K2Sn2TeSe5 (P1)

This crystal was built from KSnS3 (P-1; itself a constructed crystal) by replacing 83.3% of the S by Se in an ordered pattern, then replacing S by Te.

We optimised the atoms and lattice with plane-wave r2SCAN in our DFT code. We then ran G0W0@PBE (VASP) on the result. For comparison we relaxed it with PBEsol (our DFT code).

Computing times, on virtual CPUs of a shared Intel Xeon server
Method | k-points | One run
r2SCAN (our DFT code) | 5×4×4 | 4.1 min on 2 CPUs
PBEsol (our DFT code) | 5×4×4 | 4.9 min on 1 CPU
mBJ (VASP) | 5×4×4 | not given
M06-2X (VASP) | 3×3×2 | not given
HSE06 (our DFT code) | 3×3×2 | 88 s on 2 CPUs
G0W0@PBE (VASP) | 3×2×2 | not given
evGW@r2SCAN (VASP) | 2×2×2 | not given
One run is the wall time to compute the 10-atom cell from scratch, at fixed geometry with those k-points, plus any analysis of its bands, orbitals and charges, which differs between methods.

The G0W0@PBE k-mesh misses a band edge, which was reached by a step of 0.12 eV along the r2SCAN bands. Spin-orbit coupling is left out of the properties listed below, though the crystal holds Te.

The crystal is triclinic (P1). Its primitive cell in POSCAR format:
K2Sn2TeSe5
1.0
2.378 -6.6997 -0.1704
-7.5949 -0.1132 0.4409
1.7507 4.1849 -6.8113
Te Se K Sn
1 5 2 2
Direct
0.2352 0.6261 0.6531
0.8032 0.3796 0.3618
0.2372 0.7204 0.2515
0.7392 0.2763 0.7595
0.301 0.209 0.9286
0.6949 0.7943 0.1179
0.243 0.1836 0.3288
0.7731 0.8215 0.584
0.2049 0.5032 0.9355
0.7683 0.486 0.0791

Band gap (eV): r2SCAN gives 1.35, G0W0@PBE gives 2.07, PBEsol gives 0.88
Formation energy (eV/atom): r2SCAN gives −0.732, PBEsol gives −0.596
Volume per atom (Å³): r2SCAN gives 34.42, PBEsol gives 32.60
Mean static permittivity: r2SCAN gives 12.0

In r2SCAN the gap is indirect; the valence edge is mainly Se p and Te p; the conduction edge is mainly Se p and Sn s. evGW@r2SCAN tends to overestimate gaps. The self-consistent evGW@r2SCAN in the program VASP gives a band gap of 2.66 eV. M06-2X typically makes a semiconductor's gap 2.3 eV too wide. The hybrid M06-2X in the program VASP disagrees on the band gap, giving 4.36 eV.

At 0 K, r2SCAN finds no imaginary vibration at the zone centre.